Relaxed structures: Fm-3m BaTe(100) on Pnma SrGd2O4(001)

3 cells of BaTe(100) on 2 of SrGd2O4(001), with [001] along [010]; the film is strained by −1.7% and −4.5% in the plane and +0.8% along its normal. The learned potential PET-MAD placed the film on the substrate, for up to three pairs of terminations. DFT then relaxed up to 6 Å on each side of the interface, with the rest of the substrate held and the rest of the film rigid, and the same atoms of each slab alone.

The interface (18 Ba, 32 Gd, 64 O, 16 Sr and 18 Te atoms), relaxed in r2SCAN+rVV10:
148
Lattice="-6.9009 0 0 -3.4505 -10.0542 0 0 0 56" pbc="T T F"
O -6.037 -4.756 6.656
O -2.586 -4.756 6.656
O -7.763 -7.879 7.284
O -4.312 -7.879 7.284
Sr -6.038 -2.558 7.415
Sr -2.587 -2.558 7.415
Gd -7.763 -5.678 7.581
Gd -4.312 -5.678 7.581
Gd -9.488 -9.071 7.781
Gd -6.038 -9.071 7.781
O -4.313 -0.697 7.877
O -0.863 -0.697 7.877
O -7.763 -3.575 8.898
O -4.313 -3.575 8.898
O -6.039 -6.241 9.265
O -2.589 -6.241 9.265
O -9.489 -9.345 9.916
O -6.038 -9.345 9.916
Gd -6.038 -4.276 10.346
Gd -2.588 -4.276 10.346
Gd -4.313 -0.832 10.302
Gd -0.862 -0.832 10.302
Sr -7.764 -7.463 10.682
Sr -4.314 -7.463 10.682
O -6.038 -2.099 11.109
O -2.588 -2.099 11.109
O -7.763 -4.92 11.547
O -4.313 -4.92 11.547
O -7.763 -9.947 12.344
O -4.313 -9.947 12.344
O -6.038 -7.181 12.79
O -2.588 -7.181 12.79
Sr -4.313 -2.513 13.15
Sr -0.863 -2.513 13.15
Gd -9.489 -9.307 13.593
Gd -6.038 -9.307 13.593
Gd -7.763 -5.859 13.614
Gd -4.313 -5.859 13.614
O -6.038 -4.299 13.99
O -2.588 -4.299 13.99
O -6.038 -1.311 14.724
O -2.588 -1.311 14.724
O -7.763 -8.743 15.157
O -4.313 -8.743 15.157
O -7.763 -5.755 15.892
O -4.313 -5.755 15.892
Gd -6.038 -4.195 16.267
Gd -2.588 -4.195 16.267
Gd -4.313 -0.748 16.289
Gd -0.863 -0.748 16.289
Sr -6.038 -7.541 16.731
Sr -2.588 -7.541 16.731
O -7.763 -2.873 17.092
O -4.313 -2.873 17.092
O -6.038 -0.107 17.537
O -2.588 -0.107 17.537
O -6.038 -5.135 18.334
O -2.588 -5.135 18.334
O -7.763 -7.9 18.78
O -4.313 -7.9 18.78
Sr -6.038 -2.514 19.141
Sr -2.588 -2.514 19.141
Gd -9.489 -9.222 19.605
Gd -6.038 -9.222 19.605
Gd -7.763 -5.775 19.583
Gd -4.313 -5.775 19.583
O -4.313 -0.728 19.98
O -0.863 -0.728 19.98
O -7.763 -3.716 20.715
O -4.313 -3.716 20.715
O -6.038 -6.338 21.147
O -2.588 -6.338 21.147
O -9.489 -9.326 21.882
O -6.038 -9.326 21.882
Gd -6.038 -4.28 22.279
Gd -2.588 -4.28 22.279
Gd -4.313 -0.832 22.257
Gd -0.863 -0.832 22.257
Sr -7.763 -7.54 22.721
Sr -4.313 -7.54 22.721
O -6.038 -2.154 23.082
O -2.588 -2.154 23.082
O -7.763 -4.92 23.527
O -4.313 -4.92 23.527
O -7.764 -9.837 24.218
O -4.313 -9.906 24.278
O -6.065 -7.121 24.728
O -2.562 -7.121 24.727
Sr -4.313 -2.491 25.131
Sr -7.764 -2.53 25.26
Gd -9.474 -9.278 25.477
Gd -6.053 -9.278 25.476
Gd -7.764 -5.859 25.588
Gd -4.313 -5.887 25.592
O -6.024 -4.34 26.026
O -2.603 -4.34 26.026
O -5.908 -1.183 26.588
O -2.719 -1.183 26.588
O -4.313 -8.634 26.971
O -7.764 -8.59 27.063
O -4.314 -5.766 27.877
O -7.764 -2.904 27.93
Gd -0.863 -0.721 28.081
O -7.764 -5.771 28.246
Gd -6.038 -4.157 28.238
Gd -2.589 -4.157 28.238
Gd -4.314 -0.649 28.284
Sr -6.002 -7.615 28.552
Sr -2.625 -7.615 28.552
O -4.314 -2.852 28.971
O -9.621 -9.888 29.296
O -5.907 -9.887 29.296
Te -4.315 -6.17 31.355
Ba -4.316 -9.652 31.545
Te -7.766 -2.963 31.464
Ba -4.316 -2.679 31.628
Te -7.766 -9.374 32.065
Ba -7.765 -6.159 32.085
Te -4.316 -2.901 35.228
Ba -7.766 -2.821 35.249
Te -4.316 -9.562 35.299
Ba -4.315 -6.241 35.286
Ba -7.766 -9.585 35.392
Te -7.766 -6.181 35.415
Te -7.766 -9.562 38.849
Ba -4.316 -9.562 38.849
Ba -7.766 -6.211 38.849
Te -4.316 -6.211 38.849
Te -7.766 -2.859 38.849
Ba -4.316 -2.859 38.849
Ba -7.766 -9.562 42.387
Te -4.316 -9.562 42.387
Te -7.766 -6.211 42.387
Ba -4.316 -6.211 42.387
Ba -7.766 -2.859 42.387
Te -4.316 -2.859 42.387
Te -7.761 -9.556 45.908
Ba -4.312 -9.559 45.931
Ba -7.763 -6.208 45.931
Te -4.31 -6.205 45.908
Te -7.761 -2.854 45.908
Ba -4.312 -2.856 45.931
Ba -7.763 -9.558 49.355
Te -4.309 -9.556 49.443
Te -7.76 -6.204 49.443
Ba -4.312 -6.206 49.355
Ba -7.763 -2.855 49.355
Te -4.309 -2.853 49.443

The strained slab of Fm-3m BaTe(100) alone (18 Ba and 18 Te atoms), relaxed in r2SCAN+rVV10:
36
Lattice="-6.9009 0 0 -3.4505 -10.0542 0 0 0 30.72" pbc="T T F"
Te -7.763 -9.575 6.531
Te -4.311 -6.222 6.538
Te -7.763 -2.873 6.543
Ba -4.316 -9.578 6.625
Ba -7.765 -6.225 6.624
Ba -4.316 -2.873 6.626
Ba -7.77 -9.579 10.043
Ba -4.317 -6.228 10.046
Te -4.318 -9.577 10.074
Te -7.766 -6.225 10.072
Ba -7.77 -2.877 10.053
Te -4.318 -2.875 10.076
Te -7.769 -9.581 13.595
Ba -4.319 -9.581 13.595
Ba -7.769 -6.229 13.595
Te -4.319 -6.229 13.595
Te -7.769 -2.878 13.595
Ba -4.319 -2.878 13.595
Ba -7.769 -9.581 17.133
Te -4.319 -9.581 17.133
Te -7.769 -6.229 17.133
Ba -4.319 -6.229 17.133
Ba -7.769 -2.878 17.133
Te -4.319 -2.878 17.133
Te -7.764 -9.575 20.654
Ba -4.315 -9.578 20.677
Ba -7.765 -6.227 20.677
Te -4.313 -6.224 20.654
Te -7.764 -2.873 20.654
Ba -4.315 -2.875 20.677
Ba -7.765 -9.576 24.101
Ba -4.315 -6.225 24.101
Ba -7.765 -2.874 24.101
Te -4.312 -9.575 24.189
Te -7.763 -6.223 24.189
Te -4.312 -2.872 24.189
